Relaxed surfaces of K3PO4 (P213)

Miller indices refer to the conventional cell with roughly a = 8.1 Å. A slab's termination, or an adsorbate's site, needn't be the most stable one. Unless it was free, the lattice is the bulk crystal's, which may come from another functional.

A (110) slab (24 K, 32 O and 8 P atoms), relaxed in r2SCAN with the first 26 atoms held:
64
Lattice="8.0651 0 0 0 11.4057 0 0 0 26.4409" pbc="T T F"
K 6.284 2.851 11.462
P 7.932 0 11.607
K 2.096 8.554 11.682
K 3.8 0.329 11.795
K 1.936 2.965 11.795
P 0.133 5.515 11.795
O 7.308 6.773 11.795
K 5.813 8.887 11.795
O 6.438 0.176 11.996
O 1.627 5.904 11.971
K 4.265 5.703 12.124
O 0.757 0 12.865
O 7.798 4.565 12.958
O 3.766 9.693 13.483
O 4.789 2.851 13.576
K 0.233 8.554 14.317
O 2.405 2.675 14.445
O 5.66 8.353 14.47
K 7.832 2.522 14.646
K 1.781 5.37 14.646
O 3.276 7.484 14.646
P 4.165 8.742 14.646
K 5.969 11.293 14.646
P 3.9 2.851 14.834
K 6.129 5.703 14.759
K 2.252 0 14.979
O 2.995 3.458 8.061
O 5.263 8.524 8.331
O 2.636 8.361 8.536
O 5.483 2.838 8.553
K 0.312 2.877 8.651
K 5.713 5.556 8.938
K 1.966 11.045 8.937
K 5.734 0.07 9.028
P 4.02 2.937 9.078
K 2.319 5.716 9.224
K 7.798 8.121 9.23
P 4.013 8.511 9.233
O 3.581 1.548 9.607
O 3.966 9.832 10.06
O 4.168 7.328 10.238
O 4.047 3.944 10.284
O 8.036 4.792 10.414
O 0.26 1.154 10.633
O 0.036 10.073 10.81
O 4.068 4.184 15.631
O 4.293 1.697 15.808
O 4.003 9.465 16.027
O 0.136 6.929 16.203
O 0.015 10.313 16.157
O 7.999 4.425 16.381
O 7.613 1.303 16.834
P 8.046 5.746 17.208
K 3.766 6.136 17.211
K 6.351 8.542 17.217
K 1.702 2.781 17.413
P 8.053 11.32 17.363
K 5.998 3.213 17.504
K 1.681 8.701 17.503
K 4.345 11.38 17.79
O 1.451 0.014 17.888
O 6.669 5.896 17.905
O 1.23 5.733 18.109
O 7.027 10.799 18.38

A (111) slab (36 K, 48 O and 12 P atoms), relaxed in r2SCAN with the first 36 atoms held:
96
Lattice="11.4057 0 0 5.7029 9.8777 0 0 0 30.0669" pbc="T T F"
K 3.181 1.456 12.436
K 8.554 2.027 12.436
K 5.374 6.395 12.436
K 11.406 6.585 12.974
K 11.739 3.1 13.599
K 8.221 8.039 13.599
K 14.257 8.616 13.599
O 6.665 0.759 13.795
O 3.027 3.726 13.795
O 7.416 5.393 13.795
O 1.339 0.57 14.124
O 10.242 0.875 14.124
K 5.703 3.293 14.143
O 5.527 8.433 14.124
O 9.624 4.321 14.462
O 14.257 6.174 14.462
O 10.336 9.26 14.462
P 0 0 14.669
P 5.891 0.108 14.976
P 2.851 4.722 14.976
P 8.367 5.047 14.976
O 12.918 4.398 15.695
O 8.755 6.369 15.695
O 12.544 8.988 15.695
O 5.502 1.227 15.982
K 8.441 1.581 16.017
K 2.851 1.777 16.017
O 7.592 4.151 15.982
O 4.015 4.499 15.982
K 5.816 6.52 16.017
O 0 0 16.209
K 11.406 6.585 16.202
K 11.076 3.102 17.093
K 14.586 8.041 17.093
K 8.554 8.612 17.093
K 5.703 3.293 17.63
K 9.261 4.605 8.258
K 14.192 5.718 8.258
K 10.763 9.432 8.258
K 8.229 1.349 8.925
K 2.757 2.076 8.925
K 6.123 6.452 8.925
O 12.118 4.089 8.96
O 8.888 7.217 8.96
O 13.212 8.45 8.96
O 5.563 1.832 9.258
O 7.038 3.902 9.258
O 4.508 4.144 9.258
K 11.406 6.585 9.639
P 5.703 3.293 9.789
O 10.18 2.75 9.94
O 15.339 7.441 9.94
O 8.697 9.564 9.94
P 11.519 3.451 10.264
P 8.635 8.054 10.264
P 14.063 8.25 10.264
O 12.546 2.478 10.88
O 7.278 7.651 10.88
O 14.392 9.627 10.88
O 5.703 3.293 11.33
O 11.248 4.599 11.27
O 13.204 7.442 11.27
O 9.765 7.715 11.27
K 0 0 11.414
K 14.163 4.868 11.534
K 8.54 5.056 11.534
K 11.514 9.831 11.534
K 14.018 4.804 18.435
K 8.557 5.213 18.435
K 11.642 9.738 18.435
O 8.659 0.228 18.512
O 1.57 2.265 18.512
O 6.879 7.385 18.512
O 11.279 5.149 18.644
O 12.713 7.194 18.644
O 10.225 7.413 18.644
K 0 0 18.786
O 3.385 0.554 18.765
O 9.234 2.655 18.765
O 4.49 6.669 18.765
P 11.406 6.585 19.221
P 8.633 1.433 19.499
P 2.628 1.685 19.499
P 5.848 6.76 19.499
O 7.177 1.714 19.902
O 3.599 2.805 19.902
O 6.333 5.358 19.902
K 11.255 3.344 20.496
K 14.288 8.076 20.496
K 8.674 8.336 20.496
O 1.867 1.088 20.718
O 9.531 1.073 20.718
O 11.406 6.585 20.748
O 5.711 7.717 20.718
K 5.703 3.293 21.209
K 0 0 22.049

A (100) slab (24 K, 32 O and 8 P atoms), relaxed in r2SCAN with the first 28 atoms held:
64
Lattice="8.0651 0 0 0 8.0651 0 0 0 31.5302" pbc="T T F"
O 0.267 0.018 12.121
O 4.789 3.276 12.992
K 3.8 0.233 13.516
O 4.05 5.66 13.482
P 7.932 7.932 13.616
O 2.405 3.766 13.731
O 6.438 0.267 13.767
P 3.9 4.165 13.882
K 7.832 3.8 13.982
O 0.018 6.438 14.015
O 0.757 0.757 14.505
O 4.299 4.015 15.376
K 5.813 6.284 15.53
K 2.096 5.969 15.685
K 5.969 1.936 15.845
K 2.252 2.252 16
O 3.766 8.047 16.154
O 7.308 4.789 17.025
O 8.047 2.405 17.515
K 0.233 7.832 17.549
P 4.165 0.133 17.649
O 1.627 4.299 17.764
O 5.66 7.798 17.799
P 0.133 3.9 17.914
O 4.015 1.627 18.048
K 4.265 4.265 18.014
O 3.276 7.308 18.538
O 7.798 4.05 19.409
K 5.962 2.433 8.034
K 2.048 2.474 7.976
O 2.837 0.003 8.561
O 5.371 0.03 8.955
K 4.015 5.564 9.182
O 6.773 4.741 9.257
O 8.06 2.55 9.395
O 1.273 4.743 9.375
K 0.157 7.428 9.377
P 3.983 0.465 9.499
O 3.953 2.025 9.597
P 8.028 4.048 9.849
O 3.788 7.89 10.9
O 7.96 4.081 11.392
K 6.186 1.791 11.454
K 1.973 2.134 11.617
K 6.066 6.026 11.852
K 1.845 5.878 11.974
K 6.22 1.845 19.556
K 1.999 1.993 19.678
K 6.092 6.166 19.913
O 0.105 0.048 20.138
K 1.879 5.824 20.076
O 4.277 3.858 20.63
P 0.037 0.016 21.682
O 4.112 6.058 21.934
P 4.082 4.497 22.031
O 0.005 6.583 22.135
O 6.792 0.71 22.155
K 7.908 3.396 22.153
O 1.292 0.709 22.274
K 4.05 1.531 22.349
O 2.694 4.063 22.575
O 5.228 4.035 22.969
K 2.103 6.465 23.496
K 6.017 6.507 23.554

A (221) slab (48 K, 64 O and 16 P atoms), relaxed in r2SCAN with the first 55 atoms held:
128
Lattice="11.4057 0 0 5.7029 17.1086 0 0 0 28.2785" pbc="T T F"
O 5.703 13.663 11.962
K 16.779 16.889 11.968
O 6.665 4.232 12.121
P 8.367 8.679 12.09
P 2.851 8.367 12.178
K 5.703 0.11 12.433
O 10.242 4.433 12.405
O 8.755 10.147 12.422
K 8.554 2.234 12.482
O 12.745 4.139 12.488
K 2.519 1.679 12.639
K 5.816 10.38 12.691
K 11.406 10.493 12.851
O 11.23 2.201 13.037
O 12.918 8.25 12.959
O 4.633 3.089 13.137
P 11.406 3.739 13.168
O 4.015 8.426 13.207
K 8.554 12.686 13.157
O 7.592 8.091 13.302
K 14.586 12.137 13.312
P 5.891 3.927 13.434
O 7.416 16.295 13.548
O 8.554 0.12 13.977
K 8.441 5.627 14.035
K 2.851 5.816 13.982
K 11.739 14.035 13.983
O 14.433 14.691 14.002
O 5.502 5.278 14.098
O 6.841 3.163 14.397
K 5.703 14.368 14.454
O 9.624 15.445 14.482
O 11.406 4.159 14.651
K 11.076 7.384 14.656
O 6.665 11.835 14.809
P 8.367 16.283 14.778
P 14.257 15.97 14.866
O 3.052 0.643 15.11
K 5.703 7.714 15.122
O 10.242 12.036 15.094
K 8.554 9.838 15.17
O 12.745 11.743 15.177
K 13.924 9.283 15.327
K 11.519 0.875 15.379
K 5.703 0.988 15.539
O 12.918 15.854 15.647
O 11.23 9.804 15.725
K 2.851 3.181 15.845
O 4.633 10.692 15.826
P 11.406 11.343 15.857
O 15.42 16.03 15.896
K 8.884 2.632 16
O 7.592 15.695 15.991
P 5.891 11.531 16.122
O 13.119 6.79 16.236
O 7.822 0.679 8.105
K 14.247 15.241 8.247
K 9.195 14.235 8.508
O 8.767 16.936 8.467
K 6.138 16.072 8.663
K 11.394 16.542 8.996
O 2.794 2.343 9.181
O 12.131 13.799 9.223
P 8.475 1.067 9.441
O 9.821 0.308 9.614
P 2.882 0.866 9.608
O 8.687 2.596 9.606
O 15.894 13.995 9.744
K 5.019 9.237 9.839
K 14.139 11.84 9.828
O 7.011 13.717 9.773
K 5.865 2.615 10.038
K 11.405 2.537 10.081
K 8.226 11.189 10.07
O 5.506 11.739 10.3
O 1.589 0.475 10.38
O 10.149 12.871 10.539
P 5.678 13.285 10.462
O 7.51 0.596 10.583
O 4.085 0.719 10.586
K 8.603 5.121 10.637
P 11.519 13.581 10.648
O 7.361 8.713 10.875
K 3.304 4.36 10.979
O 3.069 7.111 11.268
O 14.299 9.658 11.318
O 11.3 14.975 11.283
K 11.749 6.539 11.408
O 12.503 12.779 11.534
K 14.122 15.286 11.541
K 8.594 15.364 11.496
O 9.578 7.796 11.757
K 5.729 6.792 11.997
O 9.251 7.411 16.325
O 8.657 5.006 16.758
O 5.508 12.891 16.774
K 5.992 4.552 16.877
K 8.474 12.843 16.888
O 6.853 10.756 17.046
K 14.317 12.496 17.035
O 3.546 5.347 17.127
K 11.013 15.053 17.078
K 11.411 4.775 17.154
O 11.413 11.853 17.307
P 8.633 6.44 17.367
P 2.702 6.606 17.428
O 1.154 2.325 17.54
O 3.57 7.871 17.512
O 7.023 2.05 17.64
O 4.536 2.297 17.584
O 7.175 6.844 17.641
K 5.704 15.465 17.78
O 10.152 1.688 17.932
K 11.296 8.357 17.915
K 2.856 0.367 18.003
K 14 16.998 18.087
O 5.568 0.163 18.416
P 5.715 1.723 18.427
K 5.749 8.791 18.416
P 11.521 1.902 18.634
O 9.523 6.417 18.644
O 13.257 6.364 18.711
O 0.571 0.57 19.254
K 8.506 3.469 19.275
K 3.126 3.752 19.256
O 11.388 3.089 19.626
O 5.751 2.37 19.8
K 11.381 5.556 20.263
